Relaxed structures: I-4 ZnAl2Se4(100) on I-42d CuInSe2(103)

2 cells of ZnAl2Se4(100) on 2 of CuInSe2(103), with [010] along [010]; the film is strained by +4.4% and −3.8% in the plane and +0.5% along its normal. The learned potential PET-MAD placed the film on the substrate, for up to three pairs of terminations. DFT then relaxed up to 6 Å on each side of the interface, with the rest of the substrate held and the rest of the film rigid, and the same atoms of each slab alone.

The interface (28 Al, 28 Cu, 28 In, 112 Se and 14 Zn atoms), relaxed in r2SCAN+rVV10:
210
Lattice="5.7861 0 0 0 20.8847 0 0 0 56" pbc="T T F"
Se 4.511 4.413 6.688
Se 1.618 14.855 6.688
Se 4.524 0.731 7.484
Se 1.631 11.174 7.484
Cu 2.993 5.796 7.553
Cu 0.1 16.239 7.553
Cu 3.322 2.751 7.899
Cu 0.429 13.194 7.899
In 0.45 9.316 8.628
In 3.343 19.758 8.628
Se 1.503 6.925 8.805
Se 4.396 17.367 8.805
In 5.68 4.821 8.926
In 2.787 15.263 8.926
Se 1.427 2.701 9.331
Se 4.32 13.143 9.331
Cu 5.545 0.83 9.637
Cu 2.652 11.273 9.637
Se 4.167 9.345 10.197
Se 1.274 19.787 10.197
Cu 2.996 7.281 10.688
Cu 0.103 17.723 10.688
Se 4.365 5.368 11.14
Se 1.472 15.81 11.14
In 2.863 3.25 11.425
In 5.756 13.693 11.425
Se 4.518 1.246 11.811
Se 1.625 11.688 11.811
In 0 9.687 12.246
In 2.893 20.129 12.246
Se 1.446 7.532 12.551
Se 4.34 17.974 12.551
Cu 0 5.668 13.051
Cu 2.893 16.11 13.051
Se 1.272 3.658 13.453
Se 4.165 14.1 13.453
Cu 0 1.649 13.855
Cu 2.893 12.091 13.855
Se 4.34 10.227 14.354
Se 1.446 20.669 14.354
In 2.893 8.072 14.659
In 0 18.514 14.659
Se 4.514 6.063 15.061
Se 1.621 16.505 15.061
In 2.893 4.053 15.464
In 0 14.495 15.464
Se 4.34 1.898 15.769
Se 1.446 12.341 15.769
Cu 2.893 0.034 16.268
Cu 0 10.477 16.268
Se 1.272 8.467 16.67
Se 4.165 18.909 16.67
Cu 0 6.458 17.072
Cu 2.893 16.9 17.072
Se 1.446 4.593 17.572
Se 4.34 15.036 17.572
In 0 2.439 17.877
In 2.893 12.881 17.877
Se 1.621 0.429 18.279
Se 4.514 10.872 18.279
In 2.893 8.862 18.681
In 0 19.305 18.681
Se 4.34 6.707 18.986
Se 1.446 17.15 18.986
Cu 2.893 4.843 19.485
Cu 0 15.286 19.485
Se 4.165 2.834 19.888
Se 1.272 13.276 19.888
Cu 2.893 0.824 20.29
Cu 0 11.267 20.29
Se 1.446 9.402 20.789
Se 4.34 19.845 20.789
In 0 7.248 21.094
In 2.893 17.69 21.094
Se 1.621 5.238 21.496
Se 4.514 15.681 21.496
In 0 3.229 21.898
In 2.893 13.671 21.898
Se 1.446 1.074 22.203
Se 4.34 11.517 22.203
Cu 2.893 9.652 22.703
Cu 0 20.095 22.703
Se 4.165 7.643 23.105
Se 1.272 18.085 23.105
Cu 2.932 5.583 23.54
Cu 5.739 16.113 23.529
Se 1.392 14.213 23.952
Se 4.466 3.78 24.129
In 2.928 1.681 24.271
In 0.018 12.022 24.28
Se 1.531 9.951 24.668
Se 4.599 20.62 24.791
In 2.999 18.57 25.021
In 5.769 7.844 25.121
Se 1.459 5.74 25.5
Se 4.316 16.328 25.452
Cu 2.819 14.467 25.829
Cu 3.246 10.184 26.219
Se 4.06 12.405 26.216
Se 1.525 2.132 26.428
Cu 5.68 4.068 26.371
Cu 0.076 0.235 26.817
Se 1.429 19.104 26.944
Se 4.363 8.401 27.163
In 0.329 16.841 27.28
In 2.697 6.43 27.716
Se 1.735 14.792 27.909
In 5.701 12.962 28.107
In 3.27 1.811 28.422
Se 4.246 4.394 28.403
Se 5.749 1.207 29.158
Se 0.787 7.014 29.458
Se 3.112 20.019 29.616
Se 5.63 17.629 29.777
Se 3.394 9.524 29.854
Se 0.815 11.724 30.011
Zn 5.123 5.399 30.647
Al 1.665 18.668 30.922
Al 4.737 0.143 31.051
Al 2.072 8.128 31.131
Al 4.949 10.556 31.208
Zn 4.987 16.23 31.566
Se 3.39 1.699 32.297
Se 0.613 4.003 32.264
Se 3.529 6.599 32.28
Se 3.462 12.085 32.401
Se 0.562 14.498 32.425
Se 3.08 17.336 32.419
Se 0.371 19.828 32.549
Se 0.509 9.167 32.651
Al 4.876 2.889 33.746
Al 2.033 5.378 33.697
Zn 1.974 0.354 33.816
Zn 1.999 10.7 33.822
Al 4.85 13.266 33.873
Al 1.9 15.87 33.879
Se 0.607 6.755 35.105
Se 0.481 17.306 35.144
Se 3.382 4.055 35.187
Se 3.502 9.271 35.178
Se 3.354 14.544 35.239
Se 3.453 19.76 35.159
Se 0.493 1.67 35.263
Se 0.545 12.085 35.313
Al 4.87 0.222 36.579
Zn 4.867 5.473 36.581
Al 1.976 8.071 36.579
Al 4.87 10.665 36.579
Zn 4.867 15.915 36.581
Al 1.976 18.514 36.579
Se 3.435 1.611 37.908
Se 3.435 12.053 37.908
Se 0.583 4.076 37.961
Se 3.411 6.836 38.041
Se 0.475 9.3 37.984
Se 0.583 14.519 37.961
Se 3.411 17.278 38.041
Se 0.475 19.742 37.984
Zn 1.974 0.251 39.366
Al 4.869 2.85 39.365
Al 1.976 5.443 39.364
Zn 1.974 10.694 39.366
Al 4.869 13.292 39.365
Al 1.976 15.886 39.364
Se 0.542 6.832 40.693
Se 3.476 9.297 40.746
Se 0.542 17.274 40.693
Se 3.476 19.74 40.746
Se 0.518 1.615 40.826
Se 3.368 4.078 40.77
Se 0.518 12.057 40.826
Se 3.368 14.521 40.77
Al 4.87 0.222 42.15
Al 4.87 10.665 42.15
Zn 4.867 5.473 42.152
Al 1.976 8.071 42.15
Zn 4.867 15.915 42.152
Al 1.976 18.514 42.15
Se 3.435 1.611 43.479
Se 0.583 4.076 43.532
Se 3.435 12.053 43.479
Se 0.583 14.519 43.532
Se 3.405 6.829 43.617
Se 0.475 9.3 43.555
Se 3.405 17.271 43.617
Se 0.475 19.742 43.555
Zn 1.988 0.276 44.916
Al 4.86 2.859 44.931
Al 1.959 5.431 44.949
Zn 1.988 10.719 44.916
Al 4.86 13.301 44.931
Al 1.959 15.873 44.949
Se 3.36 4.059 46.348
Se 0.63 6.853 46.331
Se 3.36 14.501 46.348
Se 0.63 17.296 46.331
Se 0.529 1.636 46.404
Se 3.351 9.295 46.374
Se 0.529 12.078 46.404
Se 3.351 19.737 46.374
Al 5.25 10.203 47.379
Al 5.25 20.645 47.379
Zn 4.504 5.929 47.46
Zn 4.504 16.372 47.46
Al 2.012 8 48.018
Al 2.012 18.442 48.018
Se 0.542 9.416 49.219
Se 0.542 19.858 49.219
Se 3.369 6.676 49.322
Se 3.369 17.118 49.322

The strained slab of I-4 ZnAl2Se4(100) alone (28 Al, 56 Se and 14 Zn atoms), relaxed in r2SCAN+rVV10:
98
Lattice="5.7861 0 0 0 20.8847 0 0 0 33.6" pbc="T T F"
Se 0.612 6.661 6.856
Se 0.609 17.107 6.858
Se 3.425 9.404 6.956
Se 3.426 19.846 6.955
Al 1.962 7.989 8.162
Al 1.963 18.433 8.162
Zn 5.253 5.917 8.711
Zn 5.252 16.361 8.711
Al 4.507 10.194 8.792
Al 4.508 20.634 8.79
Se 3.447 1.625 9.769
Se 0.616 4.042 9.817
Se 3.345 6.837 9.847
Se 0.616 9.287 9.803
Se 3.444 12.068 9.77
Se 0.614 14.486 9.817
Se 3.345 17.281 9.848
Se 0.615 19.73 9.804
Al 4.908 2.841 11.236
Al 2.021 5.402 11.222
Al 4.907 13.285 11.236
Al 2.021 15.845 11.222
Zn 1.972 0.281 11.26
Zn 1.971 10.723 11.26
Se 0.566 6.805 12.543
Se 0.566 17.248 12.541
Se 3.399 4.046 12.641
Se 3.489 9.286 12.594
Se 3.398 14.488 12.642
Se 3.489 19.728 12.595
Se 0.539 1.616 12.715
Se 0.538 12.06 12.715
Al 4.889 0.2 14.001
Zn 4.886 5.45 14.003
Al 1.995 8.049 14.002
Al 4.889 10.642 14.001
Zn 4.886 15.892 14.003
Al 1.995 18.491 14.002
Se 3.454 1.588 15.33
Se 3.454 12.031 15.33
Se 0.602 4.054 15.383
Se 0.494 9.277 15.407
Se 0.602 14.496 15.383
Se 0.494 19.719 15.407
Se 3.43 6.813 15.463
Se 3.43 17.256 15.463
Zn 1.993 0.229 16.789
Al 4.888 2.828 16.787
Al 1.996 5.421 16.787
Zn 1.993 10.671 16.789
Al 4.888 13.27 16.787
Al 1.996 15.863 16.787
Se 0.561 6.81 18.116
Se 0.561 17.252 18.116
Se 0.537 1.592 18.249
Se 3.387 4.056 18.192
Se 3.495 9.275 18.169
Se 0.537 12.034 18.249
Se 3.387 14.498 18.192
Se 3.495 19.717 18.169
Al 4.889 0.2 19.572
Zn 4.886 5.45 19.574
Al 1.995 8.049 19.573
Al 4.889 10.642 19.572
Zn 4.886 15.892 19.574
Al 1.995 18.491 19.573
Se 3.454 1.588 20.901
Se 3.454 12.031 20.901
Se 0.602 4.054 20.954
Se 3.425 6.807 21.039
Se 0.494 9.277 20.978
Se 0.602 14.496 20.954
Se 3.425 17.249 21.039
Se 0.494 19.719 20.978
Zn 2.007 0.254 22.338
Zn 2.007 10.696 22.338
Al 4.879 2.836 22.353
Al 1.978 5.408 22.372
Al 4.879 13.279 22.353
Al 1.978 15.851 22.372
Se 0.548 1.613 23.827
Se 3.379 4.036 23.771
Se 0.649 6.831 23.753
Se 3.37 9.272 23.797
Se 0.548 12.056 23.827
Se 3.379 14.478 23.771
Se 0.649 17.273 23.753
Se 3.37 19.715 23.797
Al 5.269 10.18 24.801
Al 5.269 20.623 24.801
Zn 4.523 5.907 24.883
Zn 4.523 16.349 24.883
Al 2.031 7.977 25.441
Al 2.031 18.42 25.441
Se 0.561 9.393 26.642
Se 0.561 19.836 26.642
Se 3.388 6.653 26.744
Se 3.388 17.096 26.744

The interface (28 Al, 28 Cu, 28 In, 112 Se and 14 Zn atoms), relaxed in r2SCAN+rVV10:
210
Lattice="5.7861 0 0 0 20.8847 0 0 0 56" pbc="T T F"
Se 1.65 6.345 6.713
Se 4.543 16.787 6.713
Se 1.608 2.144 7.536
Se 4.501 12.586 7.536
In 0.486 4.49 7.772
In 3.379 14.932 7.772
Se 4.296 8.426 8.44
Se 1.403 18.868 8.44
In 0.384 0.287 8.765
Cu 2.697 6.506 8.812
In 3.277 10.73 8.765
Cu 5.59 16.948 8.812
Se 4.181 4.542 9.33
Se 1.288 14.984 9.33
Cu 2.765 2.543 9.611
Cu 5.658 12.985 9.611
Se 4.184 0.664 10.321
Se 1.291 11.106 10.321
In 5.771 8.8 10.53
In 2.878 19.242 10.53
Se 1.637 6.852 10.976
Se 4.53 17.294 10.976
In 5.75 4.88 11.382
In 2.857 15.322 11.382
Se 1.446 2.746 11.656
Se 4.339 13.188 11.656
Cu 5.784 0.86 12.132
Cu 2.89 11.302 12.132
Se 4.165 9.291 12.575
Se 1.272 19.734 12.575
Cu 2.893 7.282 12.978
Cu 0 17.724 12.978
Se 4.34 5.418 13.477
Se 1.446 15.86 13.477
In 2.893 3.263 13.782
In 0 13.705 13.782
Se 4.514 1.254 14.184
Se 1.621 11.696 14.184
In 0 9.687 14.586
In 2.893 20.129 14.586
Se 1.446 7.532 14.891
Se 4.34 17.974 14.891
Cu 0 5.668 15.391
Cu 2.893 16.11 15.391
Se 1.272 3.658 15.793
Se 4.165 14.1 15.793
Cu 0 1.649 16.195
Cu 2.893 12.091 16.195
Se 4.34 10.227 16.694
Se 1.446 20.669 16.694
In 2.893 8.072 16.999
In 0 18.514 16.999
Se 4.514 6.063 17.402
Se 1.621 16.505 17.402
In 2.893 4.053 17.804
In 0 14.495 17.804
Se 4.34 1.898 18.109
Se 1.446 12.341 18.109
Cu 2.893 0.034 18.608
Cu 0 10.477 18.608
Se 1.272 8.467 19.01
Se 4.165 18.909 19.01
Cu 0 6.458 19.412
Cu 2.893 16.9 19.412
Se 1.446 4.593 19.912
Se 4.34 15.036 19.912
In 0 2.439 20.217
In 2.893 12.881 20.217
Se 1.621 0.429 20.619
Se 4.514 10.872 20.619
In 2.893 8.862 21.021
In 0 19.305 21.021
Se 4.34 6.707 21.326
Se 1.446 17.15 21.326
Cu 2.893 4.843 21.826
Cu 0 15.286 21.826
Se 4.165 2.834 22.228
Se 1.272 13.276 22.228
Cu 2.893 0.824 22.63
Cu 0 11.267 22.63
Se 1.446 9.402 23.129
Se 4.34 19.845 23.129
In 0 7.248 23.434
In 2.893 17.69 23.434
Se 1.664 5.26 23.916
Se 4.52 15.693 23.852
In 0.002 3.239 24.243
In 2.849 13.733 24.241
Se 4.298 11.562 24.454
Se 1.505 1.145 24.578
Cu 3.092 9.548 24.876
Cu 0.203 20.068 24.869
Se 1.19 17.997 25.455
Se 4.346 7.624 25.588
Cu 3.051 5.614 25.869
Cu 5.483 16.119 26.078
Se 1.324 14.235 26.282
Se 4.406 3.706 26.429
In 5.641 12.104 26.61
Se 4.379 20.342 26.625
Se 1.603 10.138 26.682
In 2.828 1.567 26.828
In 0.485 7.88 27.444
In 2.854 18.281 27.487
Cu 0.434 4.188 27.84
Cu 3.128 13.96 27.757
Se 4.09 16.13 28.011
Cu 3.014 11.337 28.135
Se 2.018 5.845 28.166
Cu 5.204 0.491 28.552
Se 1.082 2.033 28.9
Se 4.718 12.664 28.931
Se 0.625 18.035 29.505
Se 5.153 7.269 29.73
Se 3.406 20.412 29.806
Se 2.46 9.72 29.897
Zn 1.445 6.332 30.669
Al 1.902 0.966 30.95
Al 5.023 19.22 30.998
Al 4.202 8.791 31.187
Zn 1.666 16.999 31.304
Al 1.642 11.089 31.501
Se 3.22 2.466 32.267
Se 0.2 4.747 32.292
Se 3.042 12.817 32.29
Se 0.244 15.247 32.323
Se 2.903 7.334 32.544
Se 3.469 18.011 32.465
Se 0.473 20.628 32.467
Se 5.702 10.035 32.62
Al 1.697 3.579 33.745
Al 4.532 6.036 33.742
Zn 4.593 1.044 33.752
Al 1.664 14.056 33.802
Al 4.661 16.534 33.84
Zn 4.416 11.576 33.967
Se 0.162 7.496 35.092
Se 0.275 17.993 35.12
Se 3.105 20.475 35.144
Se 0.272 2.362 35.243
Se 3.176 4.724 35.236
Se 3.004 9.992 35.167
Se 3.201 15.201 35.215
Se 0.242 12.846 35.295
Al 1.673 0.93 36.565
Zn 1.676 6.18 36.567
Al 4.566 8.779 36.565
Al 1.673 11.372 36.565
Zn 1.676 16.623 36.567
Al 4.566 19.221 36.565
Se 3.108 2.319 37.894
Se 0.173 4.784 37.947
Se 3.108 12.761 37.894
Se 0.173 15.226 37.947
Se 3.132 7.543 38.027
Se 0.281 10.007 37.97
Se 3.132 17.986 38.027
Se 0.281 20.45 37.97
Zn 4.569 0.959 39.352
Al 1.673 3.558 39.351
Al 4.566 6.151 39.35
Zn 4.569 11.401 39.352
Al 1.673 14 39.351
Al 4.566 16.593 39.35
Se 0.215 7.54 40.679
Se 3.067 10.005 40.732
Se 0.215 17.982 40.679
Se 3.067 20.448 40.732
Se 0.239 2.322 40.812
Se 3.175 4.786 40.756
Se 0.239 12.765 40.812
Se 3.175 15.228 40.756
Al 1.673 0.93 42.136
Zn 1.676 6.18 42.138
Al 4.566 8.779 42.137
Al 1.673 11.372 42.136
Zn 1.676 16.623 42.138
Al 4.566 19.221 42.137
Se 3.108 2.319 43.465
Se 0.173 4.784 43.518
Se 0.281 10.007 43.541
Se 3.108 12.761 43.465
Se 0.173 15.226 43.518
Se 0.281 20.45 43.541
Se 3.137 7.537 43.603
Se 3.137 17.979 43.603
Zn 4.555 0.984 44.902
Al 1.683 3.567 44.916
Al 4.583 6.139 44.935
Zn 4.555 11.426 44.902
Al 1.683 14.009 44.916
Al 4.583 16.581 44.935
Se 3.183 4.766 46.334
Se 0.127 7.561 46.317
Se 3.183 15.209 46.334
Se 0.127 18.003 46.317
Se 0.227 2.344 46.39
Se 3.191 10.003 46.36
Se 0.227 12.786 46.39
Se 3.191 20.445 46.36
Al 1.293 0.468 47.365
Zn 2.038 6.637 47.446
Al 1.293 10.91 47.365
Zn 2.038 17.079 47.446
Al 4.531 8.708 48.004
Al 4.531 19.15 48.004
Se 0.215 10.124 49.205
Se 0.215 20.566 49.205
Se 3.174 7.384 49.308
Se 3.174 17.826 49.308
